Relaxed surfaces of Cu2HgGeTe4 (I-42m)

Miller indices refer to the conventional cell with roughly a = 6.2 Å, c = 12.2 Å. A slab's termination, or an adsorbate's site, needn't be the most stable one. Unless it was free, the lattice is the bulk crystal's, which may come from another functional.

A (102) slab with H added as an adsorbate (8 Cu, 4 Ge, 1 H, 4 Hg and 16 Te atoms), relaxed in RPBE with the first 16 atoms held:
33
Lattice="6.3475 0 0 0 17.644 0 0 0 21.2415" pbc="T T F"
Te 1.345 6.658 5.749
Te 1.739 2.513 5.903
Te 1.676 15.235 6.006
Ge 6.213 8.9 6.107
Te 1.537 10.972 6.17
Hg 0.441 0.148 6.518
Cu 0.312 4.505 6.649
Cu 0.328 13.161 6.694
Hg 3.024 6.526 8.061
Cu 2.943 2.094 8.166
Cu 3.141 10.889 8.22
Te 4.596 13.074 8.167
Te 4.715 4.107 8.27
Ge 3.098 15.342 8.252
Te 4.763 8.868 8.384
Te 4.553 17.641 8.406
Te 1.37 1.98 10.345
Te 1.557 10.733 10.335
Ge 6.271 4.288 10.488
Te 1.409 6.561 10.538
Te 1.516 15.49 10.467
Cu 6.241 8.719 10.608
Cu 6.105 17.517 10.587
Hg 6.173 13.069 10.702
Cu 3.461 6.462 12.045
Cu 3.453 15.163 12.099
Hg 3.616 1.861 12.227
Ge 3.094 10.765 12.514
Te 4.846 4.422 12.742
Te 4.659 8.644 12.651
Te 4.894 17.132 12.859
Te 4.491 12.993 13.002
H 2.107 10.678 13.722

A (102) slab with H added as an adsorbate (8 Cu, 4 Ge, 1 H, 4 Hg and 16 Te atoms), relaxed in RPBE with the first 16 atoms held:
33
Lattice="6.3475 0 0 0 17.644 0 0 0 21.2415" pbc="T T F"
Te 1.345 6.658 5.749
Te 1.739 2.513 5.903
Te 1.676 15.235 6.006
Ge 6.213 8.9 6.107
Te 1.537 10.972 6.17
Hg 0.441 0.148 6.518
Cu 0.312 4.505 6.649
Cu 0.328 13.161 6.694
Hg 3.024 6.526 8.061
Cu 2.943 2.094 8.166
Cu 3.141 10.889 8.22
Te 4.596 13.074 8.167
Te 4.715 4.107 8.27
Ge 3.098 15.342 8.252
Te 4.763 8.868 8.384
Te 4.553 17.641 8.406
Te 1.34 1.996 10.313
Te 1.622 10.75 10.376
Ge 6.284 4.343 10.472
Cu 6.322 8.759 10.511
Te 1.517 15.414 10.462
Cu 6.202 17.462 10.464
Te 1.464 6.58 10.592
Hg 6.122 12.955 10.711
Cu 3.529 6.487 12.085
Hg 3.424 2.235 12.203
Cu 3.374 14.928 12.154
Te 4.706 8.701 12.544
Te 4.588 17.211 12.541
Te 4.957 4.481 12.82
Ge 2.912 10.688 12.798
Te 4.534 12.89 13.065
H 5.568 17.312 13.914

A (102) slab (8 Cu, 4 Ge, 4 Hg and 16 Te atoms), relaxed in RPBE with the first 16 atoms held:
32
Lattice="6.3475 0 0 0 17.644 0 0 0 21.2415" pbc="T T F"
Te 1.345 6.658 5.749
Te 1.739 2.513 5.903
Te 1.676 15.235 6.006
Ge 6.213 8.9 6.107
Te 1.537 10.972 6.17
Hg 0.441 0.148 6.518
Cu 0.312 4.505 6.649
Cu 0.328 13.161 6.694
Hg 3.024 6.526 8.061
Cu 2.943 2.094 8.166
Cu 3.141 10.889 8.22
Te 4.596 13.074 8.167
Te 4.715 4.107 8.27
Ge 3.098 15.342 8.252
Te 4.763 8.868 8.384
Te 4.553 17.641 8.406
Te 1.381 1.977 10.337
Te 1.575 10.736 10.361
Ge 6.265 4.269 10.494
Te 1.547 15.517 10.48
Te 1.406 6.542 10.572
Cu 6.283 8.716 10.555
Cu 6.116 17.525 10.574
Hg 6.206 13.117 10.667
Cu 3.482 6.444 12.049
Cu 3.498 15.132 12.101
Hg 3.612 1.807 12.221
Ge 3.117 10.728 12.549
Te 4.705 8.616 12.63
Te 4.84 4.375 12.739
Te 4.936 17.104 12.85
Te 4.518 12.971 12.997

A (102) slab with CO added as an adsorbate (1 C, 8 Cu, 4 Ge, 4 Hg, 1 O and 16 Te atoms), relaxed in RPBE with the first 16 atoms held:
34
Lattice="6.3475 0 0 0 17.644 0 0 0 21.2415" pbc="T T F"
Te 1.345 6.658 5.749
Te 1.739 2.513 5.903
Te 1.676 15.235 6.006
Ge 6.213 8.9 6.107
Te 1.537 10.972 6.17
Hg 0.441 0.148 6.518
Cu 0.312 4.505 6.649
Cu 0.328 13.161 6.694
Hg 3.024 6.526 8.061
Cu 2.943 2.094 8.166
Cu 3.141 10.889 8.22
Te 4.596 13.074 8.167
Te 4.715 4.107 8.27
Ge 3.098 15.342 8.252
Te 4.763 8.868 8.384
Te 4.553 17.641 8.406
Te 1.373 1.987 10.341
Te 1.601 10.742 10.359
Ge 6.264 4.293 10.483
Cu 0.017 8.673 10.462
Te 1.54 15.495 10.468
Te 1.481 6.5 10.586
Cu 6.124 17.52 10.567
Hg 6.201 13.05 10.685
Cu 3.486 15.084 12.084
Hg 3.626 1.823 12.213
Te 4.662 8.594 12.427
Te 4.866 4.37 12.733
Cu 3.182 6.423 12.659
Ge 3.014 10.682 12.678
Te 4.903 17.091 12.817
Te 4.525 12.933 12.985
C 2.231 6.407 14.272
O 1.687 6.435 15.283

A (102) slab with CO added as an adsorbate (1 C, 8 Cu, 4 Ge, 4 Hg, 1 O and 16 Te atoms), relaxed in RPBE with the first 16 atoms held:
34
Lattice="6.3475 0 0 0 17.644 0 0 0 21.2415" pbc="T T F"
Te 1.345 6.658 5.749
Te 1.739 2.513 5.903
Te 1.676 15.235 6.006
Ge 6.213 8.9 6.107
Te 1.537 10.972 6.17
Hg 0.441 0.148 6.518
Cu 0.312 4.505 6.649
Cu 0.328 13.161 6.694
Hg 3.024 6.526 8.061
Cu 2.943 2.094 8.166
Cu 3.141 10.889 8.22
Te 4.596 13.074 8.167
Te 4.715 4.107 8.27
Ge 3.098 15.342 8.252
Te 4.763 8.868 8.384
Te 4.553 17.641 8.406
Te 1.38 1.997 10.345
Te 1.539 10.745 10.352
Ge 6.27 4.285 10.49
Te 1.594 15.571 10.518
Cu 6.125 17.516 10.547
Te 1.407 6.555 10.563
Cu 6.253 8.696 10.586
Hg 6.252 13.26 10.56
Cu 3.479 6.46 12.048
Hg 3.608 1.85 12.24
Ge 3.311 10.776 12.284
Te 4.857 4.41 12.745
Te 4.698 8.618 12.699
Cu 3.102 15.25 12.694
Te 4.93 17.134 12.829
Te 4.539 12.993 12.897
C 2.061 15.276 14.253
O 1.584 15.307 15.299

A (102) slab (8 Cu, 4 Ge, 4 Hg and 16 Te atoms), relaxed in RPBE with the first 16 atoms held:
32
Lattice="6.3475 0 0 0 17.644 0 0 0 21.2415" pbc="T T F"
Te 1.345 6.658 5.749
Te 1.739 2.513 5.903
Te 1.676 15.235 6.006
Ge 6.213 8.9 6.107
Te 1.537 10.972 6.17
Hg 0.441 0.148 6.518
Cu 0.312 4.505 6.649
Cu 0.328 13.161 6.694
Hg 3.024 6.526 8.061
Cu 2.943 2.094 8.166
Cu 3.141 10.889 8.22
Te 4.596 13.074 8.167
Te 4.715 4.107 8.27
Ge 3.098 15.342 8.252
Te 4.763 8.868 8.384
Te 4.553 17.641 8.406
Te 1.378 1.974 10.334
Te 1.593 10.746 10.36
Ge 6.27 4.273 10.487
Cu 6.313 8.728 10.523
Te 1.541 15.506 10.469
Te 1.423 6.54 10.571
Cu 6.117 17.52 10.573
Hg 6.2 13.079 10.682
Cu 3.5 6.452 12.051
Cu 3.484 15.115 12.093
Hg 3.6 1.821 12.234
Te 4.703 8.649 12.562
Te 4.851 4.378 12.733
Ge 3.032 10.73 12.652
Te 4.916 17.105 12.838
Te 4.529 12.967 12.994
